Relaxed crystal structures

LiH (Fm-3m), relaxed in PBE:
{"group": "Fm-3m", "cell": {"a": 4.006}, "sites": [["Li", "4a", 0, 0, 0], ["H", "4b", 0.5, 0.5, 0.5]]}

Li3AlH6 (R-3), relaxed in PBE:
{"group": "R-3", "cell": {"a": 8.013, "c": 9.463}, "sites": [["Al", "3a", 0, 0, 0], ["Al", "3b", 0, 0, 0.5], ["Li", "18f", 0.9562, 0.2247, 0.2924], ["H", "18f", 0.8314, 0.8042, 0.0998], ["H", "18f", 0.1609, 0.1834, 0.388]]}

Li3CoH6 (R-3), relaxed in PBE:
{"group": "R-3", "cell": {"a": 7.63, "c": 9.109}, "sites": [["Co", "3a", 0, 0, 0], ["Co", "3b", 0, 0, 0.5], ["Li", "18f", 0.9535, 0.2194, 0.2961], ["H", "18f", 0.8482, 0.8212, 0.0959], ["H", "18f", 0.1455, 0.1808, 0.4035]]}

Li3CoH6 (P21/c), relaxed in PBE:
{"group": "P2_1/n", "cell": {"a": 4.633, "b": 4.695, "c": 6.583, "beta": 89.75}, "sites": [["Co", "2a", 0, 0, 0], ["Li", "2d", 0, 0, 0.5], ["Li", "4e", 0.9934, 0.4694, 0.2518], ["H", "4e", 0.0838, 0.033, 0.2236], ["H", "4e", 0.2339, 0.3137, 0.5367], ["H", "4e", 0.1804, 0.2644, 0.9487]]}

Li5Co3H12 (Im-3m), relaxed in PBE:
{"group": "Im-3m", "cell": {"a": 6.486}, "sites": [["Li", "2a", 0, 0, 0], ["Co", "6b", 0, 0.5, 0.5], ["Li", "8c", 0.25, 0.25, 0.25], ["H", "12e", 0.2654, 0, 0], ["H", "12d", 0.25, 0, 0.5]]}

Li2MnH5 (Cmcm), relaxed in PBE:
{"group": "Cmcm", "cell": {"a": 8.106, "b": 5.195, "c": 5.245}, "sites": [["Mn", "4c", 0, 0.1014, 0.25], ["Li", "8e", 0.3211, 0, 0], ["H", "4c", 0, 0.416, 0.25], ["H", "8f", 0, 0.1742, 0.9349], ["H", "8g", 0.1964, 0.1731, 0.25]]}

Li2MnH5 (Cmcm), no spin, relaxed in PBE:
{"group": "Cmcm", "cell": {"a": 8.054, "b": 5.061, "c": 5.212}, "sites": [["Mn", "4c", 0, 0.0986, 0.25], ["Li", "8e", 0.3202, 0, 0], ["H", "4c", 0, 0.4082, 0.25], ["H", "8f", 0, 0.1862, 0.9475], ["H", "8g", 0.1957, 0.1764, 0.25]]}

Li2FeH5 (Cmcm), relaxed in PBE:
{"group": "Cmcm", "cell": {"a": 7.99, "b": 5.137, "c": 5.171}, "sites": [["Fe", "4c", 0, 0.1092, 0.25], ["Li", "8e", 0.3211, 0, 0], ["H", "4c", 0, 0.4141, 0.25], ["H", "8f", 0, 0.1702, 0.9371], ["H", "8g", 0.1958, 0.1564, 0.25]]}

Li2CoH5 (Cmcm), relaxed in PBE:
{"group": "Cmcm", "cell": {"a": 7.795, "b": 5.182, "c": 5.161}, "sites": [["Co", "4c", 0, 0.1232, 0.25], ["Li", "8e", 0.3178, 0, 0], ["H", "4c", 0, 0.4213, 0.25], ["H", "8f", 0, 0.1531, 0.931], ["H", "8g", 0.1956, 0.1645, 0.25]]}

Li5Fe2H13 (R-3), relaxed in PBE:
{"group": "R-3", "cell": {"a": 4.744, "c": 20.984}, "sites": [["Fe", "6c", 0, 0, 0.075], ["Li", "6c", 0, 0, 0.2093], ["Li", "6c", 0, 0, 0.3634], ["Li", "3b", 0, 0, 0.5], ["H", "3a", 0, 0, 0], ["H", "18f", 0.3464, 0.0771, 0.0576], ["H", "18f", 0.2145, 0.2761, 0.1223]]}

Li5Co2H13 (R-3), relaxed in PBE:
{"group": "R-3", "cell": {"a": 4.55, "c": 24.051}, "sites": [["Co", "6c", 0, 0, 0.0784], ["Li", "6c", 0, 0, 0.2275], ["Li", "6c", 0, 0, 0.386], ["Li", "3b", 0, 0, 0.5], ["H", "3a", 0, 0, 0], ["H", "18f", 0.3225, 0.1132, 0.0456], ["H", "18f", 0.2087, 0.3085, 0.1164]]}
